Relaxed structures from a DFT study of the reaction SiHCl3(g) + H* → SiHCl2* + HCl(g) (exchange with a surface group; the two bonds swap partners) at a surface Si atom that is rebonded to a step on H-covered Si(001)-2×1 with rebonded SB steps

They can include metastable forms and reference structures, such as a clean host or a free molecule. Learned potentials proposed many of the starting structures, and made any amorphous part.

A slab (Cl3H93Si205), relaxed in r2SCAN+rVV10 with the first 128 atoms held:
301
Lattice="15.3748 0 0 0 30.7495 0 0 0 25" pbc="T T F"
H 1.922 0.789 6
H 5.766 0.789 6
H 9.609 0.789 6
H 13.453 0.789 6
H 1.922 3.055 6
H 5.766 3.055 6
H 9.609 3.055 6
H 13.453 3.055 6
H 1.922 4.633 6
H 5.766 4.633 6
H 9.609 4.633 6
H 13.453 4.633 6
H 1.922 6.899 6
H 5.766 6.899 6
H 9.609 6.899 6
H 13.453 6.899 6
H 1.922 8.476 6
H 5.766 8.476 6
H 9.609 8.476 6
H 13.453 8.476 6
H 1.922 10.742 6
H 5.766 10.742 6
H 9.609 10.742 6
H 13.453 10.742 6
H 1.922 12.32 6
H 5.766 12.32 6
H 9.609 12.32 6
H 13.453 12.32 6
H 1.922 14.586 6
H 5.766 14.586 6
H 9.609 14.586 6
H 13.453 14.586 6
H 1.922 16.164 6
H 5.766 16.164 6
H 9.609 16.164 6
H 13.453 16.164 6
H 1.922 18.43 6
H 5.766 18.43 6
H 9.609 18.43 6
H 13.453 18.43 6
H 1.922 20.007 6
H 5.766 20.007 6
H 9.609 20.007 6
H 13.453 20.007 6
H 1.922 22.273 6
H 5.766 22.273 6
H 9.609 22.273 6
H 13.453 22.273 6
H 1.922 23.851 6
H 5.766 23.851 6
H 9.609 23.851 6
H 13.453 23.851 6
H 1.922 26.117 6
H 5.766 26.117 6
H 9.609 26.117 6
H 13.453 26.117 6
H 1.922 27.695 6
H 5.766 27.695 6
H 9.609 27.695 6
H 13.453 27.695 6
H 1.922 29.961 6
H 5.766 29.961 6
H 9.609 29.961 6
H 13.453 29.961 6
Si 1.922 1.922 6.968
Si 5.766 1.922 6.968
Si 9.609 1.922 6.968
Si 13.453 1.922 6.968
Si 1.922 5.766 6.968
Si 5.766 5.766 6.968
Si 9.609 5.766 6.968
Si 13.453 5.766 6.968
Si 1.922 9.609 6.968
Si 5.766 9.609 6.968
Si 9.609 9.609 6.968
Si 13.453 9.609 6.968
Si 1.922 13.453 6.968
Si 5.766 13.453 6.968
Si 9.609 13.453 6.968
Si 13.453 13.453 6.968
Si 1.922 17.297 6.968
Si 5.766 17.297 6.968
Si 9.609 17.297 6.968
Si 13.453 17.297 6.968
Si 1.922 21.14 6.968
Si 5.766 21.14 6.968
Si 9.609 21.14 6.968
Si 13.453 21.14 6.968
Si 1.922 24.984 6.968
Si 5.766 24.984 6.968
Si 9.609 24.984 6.968
Si 13.453 24.984 6.968
Si 1.922 28.828 6.968
Si 5.766 28.828 6.968
Si 9.609 28.828 6.968
Si 13.453 28.828 6.968
Si 0 1.922 8.327
Si 3.844 1.922 8.327
Si 7.687 1.922 8.327
Si 11.531 1.922 8.327
Si 0 5.766 8.327
Si 3.844 5.766 8.327
Si 7.687 5.766 8.327
Si 11.531 5.766 8.327
Si 0 9.609 8.327
Si 3.844 9.609 8.327
Si 7.687 9.609 8.327
Si 11.531 9.609 8.327
Si 0 13.453 8.327
Si 3.844 13.453 8.327
Si 7.687 13.453 8.327
Si 11.531 13.453 8.327
Si 0 17.297 8.327
Si 3.844 17.297 8.327
Si 7.687 17.297 8.327
Si 11.531 17.297 8.327
Si 0 21.14 8.327
Si 3.844 21.14 8.327
Si 7.687 21.14 8.327
Si 11.531 21.14 8.327
Si 0 24.984 8.327
Si 3.844 24.984 8.327
Si 7.687 24.984 8.327
Si 11.531 24.984 8.327
Si 0 28.828 8.327
Si 3.844 28.828 8.327
Si 7.687 28.828 8.327
Si 11.531 28.828 8.327
Si 0 3.844 9.63
Si 3.843 3.844 9.63
Si 7.687 3.844 9.63
Si 11.532 3.843 9.629
Si 3.863 11.526 9.615
Si 7.668 11.526 9.616
Si 11.551 11.526 9.615
Si 15.354 11.526 9.616
Si 3.863 26.91 9.616
Si 7.668 26.911 9.616
Si 11.551 26.911 9.616
Si 15.355 26.911 9.616
Si 3.867 15.381 9.668
Si 7.662 15.381 9.668
Si 11.557 15.381 9.668
Si 15.35 15.38 9.669
Si 3.876 19.218 9.711
Si 7.654 19.219 9.711
Si 11.564 19.219 9.711
Si 15.342 19.218 9.711
Si 3.869 23.057 9.669
Si 7.662 23.057 9.669
Si 11.556 23.057 9.669
Si 15.35 23.056 9.669
Si 3.846 7.718 9.796
Si 7.686 7.718 9.795
Si 11.533 7.718 9.795
Si 15.372 7.718 9.795
Si 3.845 30.718 9.794
Si 7.685 30.719 9.794
Si 11.534 30.718 9.793
Si 15.373 30.719 9.795
Si 1.922 3.843 10.944
Si 5.765 3.844 10.945
Si 9.611 3.842 10.943
Si 13.453 3.844 10.945
Si 1.921 11.497 10.869
Si 9.61 11.497 10.869
Si 1.922 26.94 10.869
Si 9.609 26.939 10.869
Si 5.765 11.58 10.958
Si 13.453 11.58 10.959
Si 1.922 15.381 10.953
Si 9.611 15.383 10.95
Si 1.922 19.218 11.006
Si 9.609 19.219 11.006
Si 1.922 23.056 10.953
Si 9.609 23.056 10.953
Si 5.765 26.857 10.958
Si 13.453 26.857 10.958
Si 5.764 15.43 11.071
Si 13.453 15.428 11.073
Si 5.765 23.009 11.073
Si 13.453 23.009 11.073
Si 1.922 7.758 11.234
Si 5.767 7.778 11.248
Si 9.609 7.758 11.235
Si 13.452 7.778 11.246
Si 5.765 19.219 11.174
Si 13.453 19.219 11.174
Si 1.922 30.679 11.235
Si 5.764 30.657 11.243
Si 9.611 30.676 11.231
Si 13.453 30.659 11.245
Si 1.922 13.393 12.162
Si 9.612 13.397 12.157
Si 1.922 25.043 12.161
Si 9.609 25.043 12.161
Si 5.762 13.474 12.335
Si 13.453 13.47 12.339
Si 1.922 17.269 12.304
Si 9.61 17.27 12.303
Si 1.922 21.168 12.304
Si 9.609 21.168 12.304
Si 5.766 24.966 12.338
Si 13.453 24.966 12.338
Si 1.922 2.01 12.429
Si 5.762 2 12.423
Si 9.613 2.005 12.424
Si 13.453 2.003 12.427
Si 1.921 5.678 12.427
Si 5.765 5.684 12.431
Si 9.612 5.676 12.428
Si 13.452 5.684 12.428
Si 1.921 9.849 12.524
Si 9.61 9.849 12.527
Si 1.922 28.588 12.525
Si 9.61 28.587 12.525
Si 5.765 9.881 12.562
Si 13.452 9.879 12.561
Si 5.765 17.273 12.556
Si 13.453 17.272 12.556
Si 5.766 21.165 12.556
Si 13.453 21.165 12.556
Si 5.765 28.557 12.559
Si 13.453 28.557 12.559
Si -0.001 2.638 13.642
Si 3.846 2.639 13.644
Si 7.686 2.623 13.633
Si 11.532 2.637 13.642
Si -0.001 5.05 13.642
Si 7.689 5.029 13.628
Si 11.532 5.048 13.645
Si 3.842 5.05 13.644
Si 0.062 13.134 13.568
Si 3.781 13.134 13.569
Si 7.75 13.145 13.558
Si 11.468 13.134 13.568
Si 0.063 25.303 13.567
Si 3.781 25.303 13.567
Si 7.75 25.303 13.567
Si 11.469 25.303 13.567
Si 0.024 10.635 13.737
Si 3.818 10.634 13.738
Si 11.506 10.635 13.74
Si 7.713 10.655 13.724
Si 0.024 27.802 13.736
Si 3.82 27.802 13.736
Si 7.711 27.802 13.736
Si 11.508 27.802 13.736
Si 0.116 17.181 13.804
Si 3.728 17.181 13.804
Si 7.803 17.183 13.803
Si 11.416 17.181 13.804
Si 0.116 21.256 13.804
Si 3.728 21.256 13.804
Si 7.803 21.257 13.803
Si 11.415 21.257 13.804
Si 0.712 15.067 14.901
Si 3.132 15.068 14.901
Si 8.399 15.071 14.9
Si 10.819 15.068 14.901
Si 0.712 23.37 14.9
Si 3.132 23.37 14.9
Si 8.399 23.37 14.9
Si 10.819 23.37 14.9
H -0.001 2.113 15.04
H 3.846 2.112 15.041
H 7.687 2.105 15.033
H 11.53 2.109 15.039
H 7.704 5.518 15.036
H 0.001 5.576 15.039
H 3.834 5.581 15.039
H 11.529 5.575 15.042
Si 0.715 19.219 14.98
Si 3.129 19.218 14.98
Si 8.402 19.22 14.98
Si 10.817 19.219 14.98
H 0.041 10.143 15.146
H 3.796 10.138 15.146
H 11.489 10.144 15.149
H 7.738 10.195 15.141
H 0.039 28.293 15.146
H 3.804 28.293 15.146
H 7.727 28.294 15.145
H 11.492 28.293 15.146
H 6.264 7.836 15.182
H 0.227 15.068 16.314
H 3.617 15.068 16.314
H 7.911 15.067 16.312
H 11.304 15.069 16.314
H 0.227 23.369 16.313
H 3.617 23.369 16.313
H 7.914 23.37 16.313
H 11.304 23.369 16.313
H 0.221 19.218 16.39
H 3.623 19.218 16.39
H 7.908 19.219 16.39
H 11.31 19.219 16.39
Si 6.669 7.812 16.594
Cl 8.698 7.808 16.734
Cl 5.926 6.146 17.487
Cl 5.93 9.452 17.539

A slab (Cl3H93Si205), relaxed in r2SCAN+rVV10 with the first 128 atoms held:
301
Lattice="15.3748 0 0 0 30.7495 0 0 0 25" pbc="T T F"
H 1.922 0.789 6
H 5.766 0.789 6
H 9.609 0.789 6
H 13.453 0.789 6
H 1.922 3.055 6
H 5.766 3.055 6
H 9.609 3.055 6
H 13.453 3.055 6
H 1.922 4.633 6
H 5.766 4.633 6
H 9.609 4.633 6
H 13.453 4.633 6
H 1.922 6.899 6
H 5.766 6.899 6
H 9.609 6.899 6
H 13.453 6.899 6
H 1.922 8.476 6
H 5.766 8.476 6
H 9.609 8.476 6
H 13.453 8.476 6
H 1.922 10.742 6
H 5.766 10.742 6
H 9.609 10.742 6
H 13.453 10.742 6
H 1.922 12.32 6
H 5.766 12.32 6
H 9.609 12.32 6
H 13.453 12.32 6
H 1.922 14.586 6
H 5.766 14.586 6
H 9.609 14.586 6
H 13.453 14.586 6
H 1.922 16.164 6
H 5.766 16.164 6
H 9.609 16.164 6
H 13.453 16.164 6
H 1.922 18.43 6
H 5.766 18.43 6
H 9.609 18.43 6
H 13.453 18.43 6
H 1.922 20.007 6
H 5.766 20.007 6
H 9.609 20.007 6
H 13.453 20.007 6
H 1.922 22.273 6
H 5.766 22.273 6
H 9.609 22.273 6
H 13.453 22.273 6
H 1.922 23.851 6
H 5.766 23.851 6
H 9.609 23.851 6
H 13.453 23.851 6
H 1.922 26.117 6
H 5.766 26.117 6
H 9.609 26.117 6
H 13.453 26.117 6
H 1.922 27.695 6
H 5.766 27.695 6
H 9.609 27.695 6
H 13.453 27.695 6
H 1.922 29.961 6
H 5.766 29.961 6
H 9.609 29.961 6
H 13.453 29.961 6
Si 1.922 1.922 6.968
Si 5.766 1.922 6.968
Si 9.609 1.922 6.968
Si 13.453 1.922 6.968
Si 1.922 5.766 6.968
Si 5.766 5.766 6.968
Si 9.609 5.766 6.968
Si 13.453 5.766 6.968
Si 1.922 9.609 6.968
Si 5.766 9.609 6.968
Si 9.609 9.609 6.968
Si 13.453 9.609 6.968
Si 1.922 13.453 6.968
Si 5.766 13.453 6.968
Si 9.609 13.453 6.968
Si 13.453 13.453 6.968
Si 1.922 17.297 6.968
Si 5.766 17.297 6.968
Si 9.609 17.297 6.968
Si 13.453 17.297 6.968
Si 1.922 21.14 6.968
Si 5.766 21.14 6.968
Si 9.609 21.14 6.968
Si 13.453 21.14 6.968
Si 1.922 24.984 6.968
Si 5.766 24.984 6.968
Si 9.609 24.984 6.968
Si 13.453 24.984 6.968
Si 1.922 28.828 6.968
Si 5.766 28.828 6.968
Si 9.609 28.828 6.968
Si 13.453 28.828 6.968
Si 0 1.922 8.327
Si 3.844 1.922 8.327
Si 7.687 1.922 8.327
Si 11.531 1.922 8.327
Si 0 5.766 8.327
Si 3.844 5.766 8.327
Si 7.687 5.766 8.327
Si 11.531 5.766 8.327
Si 0 9.609 8.327
Si 3.844 9.609 8.327
Si 7.687 9.609 8.327
Si 11.531 9.609 8.327
Si 0 13.453 8.327
Si 3.844 13.453 8.327
Si 7.687 13.453 8.327
Si 11.531 13.453 8.327
Si 0 17.297 8.327
Si 3.844 17.297 8.327
Si 7.687 17.297 8.327
Si 11.531 17.297 8.327
Si 0 21.14 8.327
Si 3.844 21.14 8.327
Si 7.687 21.14 8.327
Si 11.531 21.14 8.327
Si 0 24.984 8.327
Si 3.844 24.984 8.327
Si 7.687 24.984 8.327
Si 11.531 24.984 8.327
Si 0 28.828 8.327
Si 3.844 28.828 8.327
Si 7.687 28.828 8.327
Si 11.531 28.828 8.327
Si 0 3.844 9.629
Si 3.845 3.844 9.631
Si 7.686 3.844 9.631
Si 11.531 3.844 9.629
Si 3.866 11.526 9.617
Si 7.665 11.526 9.617
Si 11.553 11.527 9.613
Si 15.353 11.527 9.613
Si 3.863 26.91 9.616
Si 7.668 26.91 9.616
Si 11.551 26.911 9.616
Si 15.355 26.911 9.616
Si 3.868 15.381 9.669
Si 7.663 15.381 9.669
Si 11.556 15.381 9.668
Si 15.349 15.381 9.668
Si 3.877 19.218 9.711
Si 7.655 19.218 9.711
Si 11.564 19.219 9.711
Si 15.342 19.219 9.711
Si 3.869 23.056 9.669
Si 7.663 23.056 9.669
Si 11.556 23.057 9.669
Si 15.35 23.057 9.669
Si 3.848 7.718 9.797
Si 7.683 7.718 9.797
Si 11.534 7.717 9.794
Si 15.372 7.717 9.794
Si 3.845 30.719 9.794
Si 7.686 30.718 9.794
Si 11.534 30.719 9.794
Si 15.372 30.719 9.794
Si 1.921 3.843 10.943
Si 5.766 3.846 10.949
Si 9.609 3.843 10.943
Si 13.453 3.843 10.944
Si 1.92 11.502 10.862
Si 9.611 11.501 10.862
Si 1.922 26.939 10.869
Si 9.609 26.939 10.869
Si 5.766 11.574 10.967
Si 13.453 11.58 10.958
Si 1.921 15.383 10.952
Si 9.61 15.383 10.952
Si 1.922 19.219 11.006
Si 9.609 19.219 11.006
Si 1.922 23.056 10.953
Si 9.609 23.056 10.953
Si 5.766 26.857 10.958
Si 13.453 26.857 10.958
Si 5.766 15.428 11.073
Si 13.453 15.428 11.073
Si 5.766 23.009 11.073
Si 13.453 23.009 11.073
Si 1.922 7.755 11.231
Si 9.609 7.755 11.231
Si 13.453 7.777 11.245
Si 5.766 19.218 11.174
Si 13.453 19.219 11.174
Si 1.921 30.678 11.233
Si 5.766 30.658 11.243
Si 9.61 30.678 11.233
Si 13.453 30.659 11.245
Si 5.765 7.777 11.257
Si 1.92 13.396 12.158
Si 9.611 13.396 12.158
Si 1.922 25.043 12.161
Si 9.609 25.043 12.161
Si 5.766 13.471 12.338
Si 13.453 13.471 12.337
Si 1.922 17.27 12.304
Si 9.61 17.27 12.304
Si 1.922 21.168 12.304
Si 9.609 21.168 12.304
Si 5.766 24.966 12.338
Si 13.453 24.967 12.338
Si 1.92 2.008 12.426
Si 5.766 2 12.425
Si 9.611 2.008 12.426
Si 13.453 2.003 12.426
Si 1.922 5.676 12.428
Si 5.765 5.683 12.44
Si 9.609 5.676 12.428
Si 13.453 5.683 12.427
Si 1.915 9.85 12.51
Si 9.616 9.85 12.511
Si 1.922 28.588 12.525
Si 9.609 28.588 12.525
Si 5.766 9.877 12.581
Si 13.453 9.879 12.56
Si 5.766 17.272 12.556
Si 13.453 17.273 12.555
Si 5.766 21.165 12.556
Si 13.453 21.165 12.556
Si 5.766 28.557 12.559
Si 13.453 28.557 12.559
Si -0.001 2.637 13.641
Si 3.844 2.631 13.639
Si 7.687 2.631 13.639
Si 11.533 2.637 13.641
Si -0.002 5.048 13.642
Si 3.84 5.04 13.646
Si 7.691 5.041 13.646
Si 11.533 5.048 13.642
Si 0.062 13.134 13.566
Si 3.779 13.139 13.565
Si 7.752 13.138 13.565
Si 11.469 13.134 13.566
Si 0.062 25.303 13.567
Si 3.781 25.303 13.567
Si 7.75 25.303 13.567
Si 11.469 25.303 13.567
Si 0.025 10.635 13.734
Si 3.801 10.643 13.726
Si 7.729 10.643 13.728
Si 11.506 10.635 13.734
Si 0.024 27.802 13.736
Si 3.82 27.802 13.736
Si 7.711 27.802 13.736
Si 11.507 27.802 13.736
Si 0.115 17.181 13.803
Si 3.728 17.181 13.804
Si 7.803 17.182 13.804
Si 11.416 17.181 13.803
Si 0.115 21.256 13.804
Si 3.728 21.256 13.804
Si 7.803 21.257 13.804
Si 11.416 21.257 13.804
Si 0.71 15.068 14.9
Si 3.13 15.069 14.901
Si 8.401 15.069 14.901
Si 10.821 15.068 14.9
Si 0.711 23.37 14.901
Si 3.132 23.37 14.901
Si 8.399 23.37 14.901
Si 10.82 23.37 14.901
H 0 2.111 15.038
H 3.842 2.103 15.036
H 7.689 2.103 15.036
H 11.531 2.111 15.038
H 0 5.575 15.039
H 3.823 5.55 15.048
H 7.707 5.551 15.048
H 11.531 5.575 15.039
Si 0.714 19.219 14.98
Si 3.129 19.219 14.981
Si 8.402 19.219 14.981
Si 10.817 19.219 14.98
H 0.049 10.141 15.142
H 11.482 10.141 15.143
H 3.718 10.159 15.135
H 7.811 10.159 15.137
H 0.04 28.293 15.146
H 3.804 28.293 15.146
H 7.727 28.293 15.146
H 11.491 28.293 15.146
Cl 5.766 7.864 15.889
H 0.225 15.067 16.313
H 3.616 15.066 16.314
H 7.916 15.066 16.314
H 11.306 15.067 16.313
H 0.227 23.369 16.314
H 3.616 23.369 16.314
H 7.915 23.369 16.314
H 11.304 23.369 16.314
H 0.221 19.219 16.39
H 3.622 19.218 16.391
H 7.909 19.219 16.391
H 11.31 19.219 16.39
H 5.765 10.697 16.491
Si 5.732 9.417 17.206
Cl 4.032 9.31 18.311
Cl 7.354 9.289 18.419

A slab (Cl2H92Si205), relaxed in r2SCAN+rVV10 with the first 128 atoms held:
299
Lattice="15.3748 0 0 0 30.7495 0 0 0 25" pbc="T T F"
H 1.922 0.789 6
H 5.766 0.789 6
H 9.609 0.789 6
H 13.453 0.789 6
H 1.922 3.055 6
H 5.766 3.055 6
H 9.609 3.055 6
H 13.453 3.055 6
H 1.922 4.633 6
H 5.766 4.633 6
H 9.609 4.633 6
H 13.453 4.633 6
H 1.922 6.899 6
H 5.766 6.899 6
H 9.609 6.899 6
H 13.453 6.899 6
H 1.922 8.476 6
H 5.766 8.476 6
H 9.609 8.476 6
H 13.453 8.476 6
H 1.922 10.742 6
H 5.766 10.742 6
H 9.609 10.742 6
H 13.453 10.742 6
H 1.922 12.32 6
H 5.766 12.32 6
H 9.609 12.32 6
H 13.453 12.32 6
H 1.922 14.586 6
H 5.766 14.586 6
H 9.609 14.586 6
H 13.453 14.586 6
H 1.922 16.164 6
H 5.766 16.164 6
H 9.609 16.164 6
H 13.453 16.164 6
H 1.922 18.43 6
H 5.766 18.43 6
H 9.609 18.43 6
H 13.453 18.43 6
H 1.922 20.007 6
H 5.766 20.007 6
H 9.609 20.007 6
H 13.453 20.007 6
H 1.922 22.273 6
H 5.766 22.273 6
H 9.609 22.273 6
H 13.453 22.273 6
H 1.922 23.851 6
H 5.766 23.851 6
H 9.609 23.851 6
H 13.453 23.851 6
H 1.922 26.117 6
H 5.766 26.117 6
H 9.609 26.117 6
H 13.453 26.117 6
H 1.922 27.695 6
H 5.766 27.695 6
H 9.609 27.695 6
H 13.453 27.695 6
H 1.922 29.961 6
H 5.766 29.961 6
H 9.609 29.961 6
H 13.453 29.961 6
Si 1.922 1.922 6.968
Si 5.766 1.922 6.968
Si 9.609 1.922 6.968
Si 13.453 1.922 6.968
Si 1.922 5.766 6.968
Si 5.766 5.766 6.968
Si 9.609 5.766 6.968
Si 13.453 5.766 6.968
Si 1.922 9.609 6.968
Si 5.766 9.609 6.968
Si 9.609 9.609 6.968
Si 13.453 9.609 6.968
Si 1.922 13.453 6.968
Si 5.766 13.453 6.968
Si 9.609 13.453 6.968
Si 13.453 13.453 6.968
Si 1.922 17.297 6.968
Si 5.766 17.297 6.968
Si 9.609 17.297 6.968
Si 13.453 17.297 6.968
Si 1.922 21.14 6.968
Si 5.766 21.14 6.968
Si 9.609 21.14 6.968
Si 13.453 21.14 6.968
Si 1.922 24.984 6.968
Si 5.766 24.984 6.968
Si 9.609 24.984 6.968
Si 13.453 24.984 6.968
Si 1.922 28.828 6.968
Si 5.766 28.828 6.968
Si 9.609 28.828 6.968
Si 13.453 28.828 6.968
Si 0 1.922 8.327
Si 3.844 1.922 8.327
Si 7.687 1.922 8.327
Si 11.531 1.922 8.327
Si 0 5.766 8.327
Si 3.844 5.766 8.327
Si 7.687 5.766 8.327
Si 11.531 5.766 8.327
Si 0 9.609 8.327
Si 3.844 9.609 8.327
Si 7.687 9.609 8.327
Si 11.531 9.609 8.327
Si 0 13.453 8.327
Si 3.844 13.453 8.327
Si 7.687 13.453 8.327
Si 11.531 13.453 8.327
Si 0 17.297 8.327
Si 3.844 17.297 8.327
Si 7.687 17.297 8.327
Si 11.531 17.297 8.327
Si 0 21.14 8.327
Si 3.844 21.14 8.327
Si 7.687 21.14 8.327
Si 11.531 21.14 8.327
Si 0 24.984 8.327
Si 3.844 24.984 8.327
Si 7.687 24.984 8.327
Si 11.531 24.984 8.327
Si 0 28.828 8.327
Si 3.844 28.828 8.327
Si 7.687 28.828 8.327
Si 11.531 28.828 8.327
Si -0.001 3.844 9.631
Si 3.842 3.844 9.63
Si 7.688 3.844 9.631
Si 11.529 3.844 9.631
Si 3.863 11.526 9.615
Si 7.67 11.526 9.617
Si 11.555 11.527 9.613
Si 15.356 11.527 9.615
Si 3.863 26.91 9.615
Si 7.668 26.91 9.616
Si 11.551 26.911 9.616
Si 15.355 26.911 9.616
Si 3.866 15.381 9.667
Si 7.664 15.38 9.669
Si 11.558 15.381 9.667
Si 15.349 15.38 9.669
Si 3.876 19.218 9.711
Si 7.655 19.218 9.711
Si 11.564 19.218 9.711
Si 15.341 19.218 9.711
Si 3.868 23.056 9.669
Si 7.662 23.057 9.669
Si 11.556 23.056 9.669
Si 15.35 23.056 9.669
Si 3.845 7.717 9.795
Si 7.687 7.718 9.795
Si 11.532 7.718 9.796
Si 15.373 7.717 9.794
Si 3.844 30.718 9.793
Si 7.685 30.718 9.794
Si 11.534 30.718 9.794
Si 15.372 30.719 9.795
Si 1.921 3.844 10.944
Si 5.764 3.841 10.943
Si 9.608 3.847 10.948
Si 13.451 3.844 10.945
Si 1.922 11.497 10.869
Si 9.615 11.501 10.866
Si 1.922 26.939 10.869
Si 9.609 26.939 10.869
Si 5.766 11.579 10.958
Si 13.455 11.581 10.957
Si 1.921 15.381 10.953
Si 9.612 15.385 10.951
Si 1.921 19.218 11.006
Si 9.609 19.219 11.007
Si 1.922 23.056 10.953
Si 9.609 23.056 10.953
Si 5.765 26.856 10.957
Si 13.453 26.857 10.958
Si 5.763 15.433 11.068
Si 13.453 15.428 11.074
Si 5.765 23.009 11.073
Si 13.453 23.009 11.073
Si 1.922 7.756 11.235
Si 5.767 7.769 11.245
Si 9.607 7.755 11.24
Si 13.453 7.776 11.245
Si 5.765 19.219 11.174
Si 13.452 19.218 11.175
Si 1.921 30.679 11.234
Si 5.763 30.656 11.243
Si 9.61 30.678 11.232
Si 13.452 30.659 11.245
Si 1.92 13.394 12.161
Si 9.619 13.398 12.156
Si 1.922 25.043 12.161
Si 9.609 25.043 12.161
Si 5.757 13.476 12.329
Si 13.451 13.47 12.34
Si 1.921 17.269 12.304
Si 9.61 17.27 12.306
Si 1.921 21.168 12.304
Si 9.609 21.168 12.304
Si 5.765 24.966 12.338
Si 13.453 24.966 12.338
Si 1.92 2.01 12.429
Si 5.763 1.999 12.423
Si 9.61 2.008 12.426
Si 13.451 2.004 12.427
Si 1.921 5.676 12.43
Si 5.766 5.678 12.429
Si 9.605 5.677 12.442
Si 13.45 5.684 12.428
Si 1.921 9.848 12.524
Si 9.622 9.852 12.52
Si 1.922 28.587 12.525
Si 9.609 28.588 12.525
Si 5.758 9.871 12.559
Si 13.454 9.878 12.554
Si 5.765 17.273 12.557
Si 13.451 17.272 12.558
Si 5.765 21.165 12.556
Si 13.452 21.164 12.556
Si 5.765 28.557 12.559
Si 13.453 28.558 12.559
Si 7.746 13.16 13.546
Si 3.845 2.636 13.642
Si 7.684 2.626 13.635
Si 11.531 2.638 13.643
Si 15.372 2.638 13.642
Si 3.844 5.048 13.643
Si 7.68 5.033 13.648
Si 15.372 5.049 13.643
Si 11.532 5.05 13.649
Si 0.061 13.133 13.568
Si 3.779 13.136 13.567
Si 11.469 13.13 13.575
Si 0.062 25.303 13.567
Si 3.781 25.302 13.567
Si 7.749 25.303 13.567
Si 11.469 25.303 13.567
Si 0.022 10.634 13.736
Si 3.816 10.637 13.739
Si 11.516 10.633 13.742
Si 7.712 10.668 13.697
Si 0.024 27.802 13.736
Si 3.819 27.801 13.736
Si 7.711 27.802 13.736
Si 11.507 27.802 13.736
Si 0.115 17.181 13.804
Si 3.728 17.181 13.804
Si 7.803 17.181 13.806
Si 11.414 17.178 13.808
Si 0.115 21.256 13.803
Si 3.727 21.256 13.804
Si 7.803 21.257 13.804
Si 11.415 21.256 13.804
Si 0.711 15.067 14.901
Si 3.131 15.069 14.902
Si 8.398 15.069 14.905
Si 10.817 15.063 14.907
Si 0.711 23.369 14.9
Si 3.132 23.369 14.9
Si 8.398 23.37 14.901
Si 10.819 23.37 14.901
H 3.844 2.108 15.039
H 7.685 2.097 15.032
H 11.531 2.109 15.04
H 15.373 2.111 15.039
H -0.001 5.576 15.04
H 3.847 5.577 15.04
H 11.534 5.574 15.047
Si 0.714 19.218 14.981
Si 3.128 19.219 14.981
Si 8.401 19.22 14.981
Si 10.816 19.218 14.982
H 7.665 5.527 15.054
H 0.037 10.141 15.145
H 3.799 10.146 15.148
H 11.518 10.131 15.145
H 0.04 28.293 15.146
H 3.803 28.292 15.146
H 7.726 28.294 15.145
H 11.49 28.293 15.146
Si 7.915 10.002 15.918
Cl 8.841 8.162 16.003
H 0.226 15.067 16.314
H 3.618 15.066 16.314
H 7.903 15.056 16.314
H 11.3 15.064 16.321
H 0.227 23.369 16.314
H 3.616 23.368 16.314
H 7.913 23.37 16.314
H 11.304 23.369 16.314
H 0.22 19.218 16.39
H 3.622 19.219 16.391
H 7.907 19.22 16.391
H 11.309 19.219 16.392
H 6.667 9.888 16.705
Cl 9.1 11.384 16.893
